Relaxed structures: Fm-3m NaBr(100) on R-3m RbHoSe2(10-11)

8 cells of NaBr(100) on 4 of RbHoSe2(10-11), with [01-1] along [01-1-1]; the film is strained by −0.8% and −3.0% in the plane and +0.9% along its normal. The learned potential PET-MAD placed the film on the substrate, for up to three pairs of terminations. DFT then relaxed up to 6 Å on each side of the interface, with the rest of the substrate held and the rest of the film rigid, and the same atoms of each slab alone.

The interface (56 Br, 24 Ho, 56 Na, 24 Rb and 48 Se atoms), relaxed in r2SCAN+rVV10:
208
Lattice="-2.0881 7.9901 0 -14.6166 -7.9901 0 0 0 56" pbc="T T F"
Rb -12.556 -3.032 6.944
Rb -6.292 4.958 6.944
Se -14.59 -0.622 7.927
Se -6.238 -0.622 7.927
Se -10.462 -0.687 7.965
Se -2.11 -0.687 7.965
Ho -14.63 -7.271 9.111
Ho -8.366 0.719 9.111
Ho -12.514 0.765 9.15
Ho -4.161 0.765 9.15
Se -12.544 -5.328 9.848
Se -6.28 2.662 9.848
Se -10.427 2.602 9.905
Se -2.074 2.602 9.905
Rb -14.667 -2.807 10.601
Rb -10.389 -2.826 10.624
Rb -6.315 -2.807 10.601
Rb -4.124 5.164 10.624
Se -12.539 -0.259 11.709
Se -8.341 -0.252 11.701
Se -4.186 -0.259 11.709
Se -2.077 7.738 11.701
Ho -12.529 -6.423 12.563
Ho -10.438 1.547 12.571
Ho -2.086 1.547 12.571
Ho -6.265 1.567 12.563
Se -14.617 -4.735 13.547
Se -10.441 -4.735 13.547
Se -8.352 3.255 13.547
Se -4.176 3.255 13.547
Rb -12.529 -2.183 14.377
Rb -8.352 -2.183 14.377
Rb -4.176 -2.183 14.377
Rb -2.088 5.807 14.377
Se -14.617 0.369 15.207
Se -10.441 0.369 15.207
Se -6.264 0.369 15.207
Se -2.088 0.369 15.207
Ho -14.617 -5.905 16.164
Ho -12.529 2.085 16.164
Ho -8.352 2.085 16.164
Ho -4.176 2.085 16.164
Se -12.529 -4.189 17.122
Se -8.352 -4.189 17.122
Se -6.264 3.801 17.122
Se -2.088 3.801 17.122
Rb -14.617 -1.637 17.952
Rb -10.441 -1.637 17.952
Rb -6.264 -1.637 17.952
Rb -4.176 6.353 17.952
Se -14.617 -7.075 18.782
Se -12.529 0.915 18.782
Se -8.352 0.915 18.782
Se -4.176 0.915 18.782
Ho -12.528 -5.359 19.74
Ho -10.441 2.631 19.74
Ho -6.264 2.631 19.74
Ho -2.088 2.631 19.74
Se -14.617 -3.643 20.697
Se -10.441 -3.643 20.697
Se -8.352 4.347 20.697
Se -4.176 4.347 20.697
Rb -12.529 -1.091 21.527
Rb -8.352 -1.091 21.527
Rb -4.176 -1.091 21.527
Rb -2.088 6.899 21.527
Se -12.528 -6.53 22.357
Se -10.441 1.46 22.357
Se -6.264 1.46 22.357
Se -2.088 1.46 22.357
Ho -14.606 -4.823 23.338
Ho -10.467 -4.81 23.29
Ho -4.161 3.145 23.295
Ho -8.356 3.154 23.284
Se -12.532 -3.063 24.247
Se -8.352 -3.037 24.151
Se -6.26 4.948 24.184
Se -2.094 4.891 24.245
Rb -10.415 -0.472 25.147
Rb -14.662 -0.486 25.176
Rb -6.356 -0.491 25.241
Rb -1.979 -0.531 25.267
Se -4.187 1.997 25.932
Se -12.512 2.117 25.938
Se -8.404 2.083 25.948
Se -14.584 -5.924 25.994
Ho -8.36 -4.017 26.685
Ho -6.298 3.843 26.664
Ho -2.058 3.816 26.811
Ho -12.531 -4.097 26.869
Se -14.649 -2.537 27.801
Se -10.412 -2.521 27.797
Se -6.257 -2.689 27.905
Se -4.218 5.176 27.894
Rb -12.444 0.032 28.423
Rb -4.037 -0.195 28.509
Br -12.311 -5.125 29.865
Br -1.874 2.293 30.025
Na -7.225 -1.3 30.518
Na -15.068 -3.106 30.555
Na -4.316 4.06 30.606
Na -10.962 -2.337 30.713
Na -13.938 -7.21 30.865
Br -9.669 0.388 30.89
Br -5.697 1.427 30.963
Na -8.139 3.012 31.032
Br -8.59 -3.734 31.258
Br -4.605 -2.411 31.306
Br -2.828 6.432 31.279
Br -13.477 -0.775 31.35
Na -12.097 1.833 31.416
Na -3.1 0.037 31.554
Br -13.93 -7.027 33.985
Na -9.589 0.343 33.97
Na -8.532 -3.576 34.139
Br -14.942 -3.167 34.052
Br -11.049 -2.155 34.08
Br -7.124 -1.09 34.132
Na -5.734 1.396 34.052
Br -8.185 2.865 34.104
Br -4.24 3.857 34.077
Na -6.745 5.379 34.145
Na -2.792 6.353 34.127
Na -13.539 -0.657 34.184
Br -12.117 1.873 34.216
Na -12.479 -4.586 34.262
Br -3.185 -0.05 34.284
Na -1.785 2.437 34.266
Na -13.914 -7.103 37.116
Br -12.478 -4.606 37.116
Br -8.563 -3.607 37.116
Na -14.958 -3.108 37.116
Na -11.042 -2.109 37.116
Na -7.127 -1.11 37.116
Br -13.522 -0.611 37.116
Na -3.212 -0.112 37.116
Br -9.607 0.388 37.116
Br -5.692 1.387 37.116
Na -12.086 1.886 37.116
Br -1.776 2.385 37.116
Na -8.171 2.885 37.116
Na -4.256 3.883 37.116
Br -6.736 5.382 37.116
Br -2.821 6.38 37.116
Br -13.914 -7.103 40.089
Na -12.478 -4.606 40.089
Na -8.563 -3.607 40.089
Br -14.958 -3.108 40.089
Br -11.042 -2.109 40.089
Br -7.127 -1.11 40.089
Na -13.522 -0.611 40.089
Br -3.212 -0.112 40.089
Na -9.607 0.388 40.089
Na -5.692 1.387 40.089
Br -12.086 1.886 40.089
Na -1.776 2.385 40.089
Br -8.171 2.885 40.089
Br -4.256 3.883 40.089
Na -6.736 5.382 40.089
Na -2.821 6.38 40.089
Na -13.914 -7.103 43.061
Br -12.478 -4.606 43.061
Br -8.563 -3.607 43.061
Na -14.958 -3.108 43.061
Na -11.042 -2.109 43.061
Na -7.127 -1.11 43.061
Br -13.522 -0.611 43.061
Na -3.212 -0.112 43.061
Br -9.607 0.388 43.061
Br -5.692 1.387 43.061
Na -12.086 1.886 43.061
Br -1.776 2.385 43.061
Na -8.171 2.885 43.061
Na -4.256 3.883 43.061
Br -6.736 5.382 43.061
Br -2.821 6.38 43.061
Br -13.911 -7.106 46.015
Br -14.955 -3.111 46.015
Br -11.04 -2.112 46.015
Br -7.124 -1.113 46.015
Br -3.209 -0.115 46.015
Br -12.084 1.883 46.015
Br -8.169 2.882 46.015
Br -4.253 3.88 46.015
Na -12.469 -4.606 46.053
Na -8.554 -3.607 46.053
Na -13.513 -0.611 46.053
Na -9.598 0.388 46.053
Na -5.683 1.387 46.053
Na -1.768 2.386 46.053
Na -6.727 5.382 46.053
Na -2.812 6.381 46.053
Na -13.908 -7.108 48.931
Na -14.952 -3.113 48.931
Na -11.037 -2.114 48.931
Na -7.122 -1.115 48.931
Na -3.207 -0.116 48.931
Na -12.081 1.881 48.931
Na -8.166 2.88 48.931
Na -4.251 3.879 48.931
Br -12.474 -4.612 49.074
Br -8.559 -3.613 49.074
Br -13.518 -0.617 49.074
Br -9.603 0.382 49.074
Br -5.688 1.38 49.074
Br -1.772 2.379 49.074
Br -6.731 5.375 49.074
Br -2.816 6.374 49.074

The strained slab of Fm-3m NaBr(100) alone (56 Br and 56 Na atoms), relaxed in r2SCAN+rVV10:
112
Lattice="-2.0881 7.9901 0 -14.6166 -7.9901 0 0 0 32" pbc="T T F"
Br -12.476 -4.597 7.019
Br -8.563 -3.594 7.021
Br -13.513 -0.601 7.021
Br -9.601 0.4 7.018
Br -5.69 1.398 7.018
Br -1.77 2.399 7.025
Br -6.733 5.394 7.022
Br -2.815 6.391 7.023
Na -13.906 -7.093 7.157
Na -14.943 -3.095 7.178
Na -11.042 -2.093 7.158
Na -7.121 -1.099 7.161
Na -3.206 -0.097 7.162
Na -12.078 1.898 7.167
Na -8.168 2.902 7.163
Na -4.252 3.896 7.16
Na -12.479 -4.597 10.026
Na -8.569 -3.593 10.024
Na -13.524 -0.596 10.025
Na -9.605 0.396 10.028
Na -5.695 1.4 10.025
Na -1.777 2.396 10.023
Na -6.734 5.397 10.028
Na -2.828 6.389 10.024
Br -13.919 -7.094 10.07
Br -14.962 -3.096 10.071
Br -11.049 -2.097 10.069
Br -7.13 -1.1 10.071
Br -3.218 -0.096 10.071
Br -12.089 1.898 10.07
Br -8.178 2.897 10.071
Br -4.259 3.894 10.07
Na -13.922 -7.086 13.024
Br -12.487 -4.589 13.024
Br -8.571 -3.591 13.024
Na -14.966 -3.091 13.024
Na -11.051 -2.092 13.024
Na -7.136 -1.094 13.024
Br -13.531 -0.594 13.024
Na -3.221 -0.095 13.024
Br -9.616 0.405 13.024
Br -5.7 1.403 13.024
Na -12.095 1.903 13.024
Br -1.785 2.402 13.024
Na -8.18 2.901 13.024
Na -4.265 3.9 13.024
Br -6.744 5.398 13.024
Br -2.829 6.397 13.024
Br -13.922 -7.086 15.996
Na -12.487 -4.589 15.996
Na -8.571 -3.591 15.996
Br -14.966 -3.091 15.996
Br -11.051 -2.092 15.996
Br -7.136 -1.094 15.996
Na -13.531 -0.594 15.996
Br -3.221 -0.095 15.996
Na -9.616 0.405 15.996
Na -5.7 1.403 15.996
Br -12.095 1.903 15.996
Na -1.785 2.402 15.996
Br -8.18 2.901 15.996
Br -4.265 3.9 15.996
Na -6.744 5.398 15.996
Na -2.829 6.397 15.996
Na -13.922 -7.086 18.969
Br -12.487 -4.589 18.969
Br -8.571 -3.591 18.969
Na -14.966 -3.091 18.969
Na -11.051 -2.092 18.969
Na -7.136 -1.094 18.969
Br -13.531 -0.594 18.969
Na -3.221 -0.095 18.969
Br -9.616 0.405 18.969
Br -5.7 1.403 18.969
Na -12.095 1.903 18.969
Br -1.785 2.402 18.969
Na -8.18 2.901 18.969
Na -4.265 3.9 18.969
Br -6.744 5.398 18.969
Br -2.829 6.397 18.969
Br -13.919 -7.089 21.923
Br -14.963 -3.094 21.923
Br -11.048 -2.095 21.923
Br -7.133 -1.096 21.923
Br -3.218 -0.098 21.923
Br -12.092 1.9 21.923
Br -8.177 2.898 21.923
Br -4.262 3.897 21.923
Na -12.478 -4.589 21.961
Na -8.563 -3.59 21.961
Na -13.522 -0.594 21.961
Na -9.607 0.405 21.961
Na -5.692 1.404 21.961
Na -1.776 2.402 21.961
Na -6.736 5.399 21.961
Na -2.82 6.397 21.961
Na -13.917 -7.091 24.839
Na -14.961 -3.096 24.839
Na -11.046 -2.097 24.839
Na -7.13 -1.098 24.839
Na -3.215 -0.1 24.839
Na -12.09 1.898 24.839
Na -8.175 2.897 24.839
Na -4.259 3.895 24.839
Br -12.482 -4.596 24.982
Br -8.567 -3.597 24.982
Br -13.526 -0.601 24.982
Br -9.611 0.398 24.982
Br -5.696 1.397 24.982
Br -1.781 2.396 24.982
Br -6.74 5.392 24.982
Br -2.825 6.391 24.982
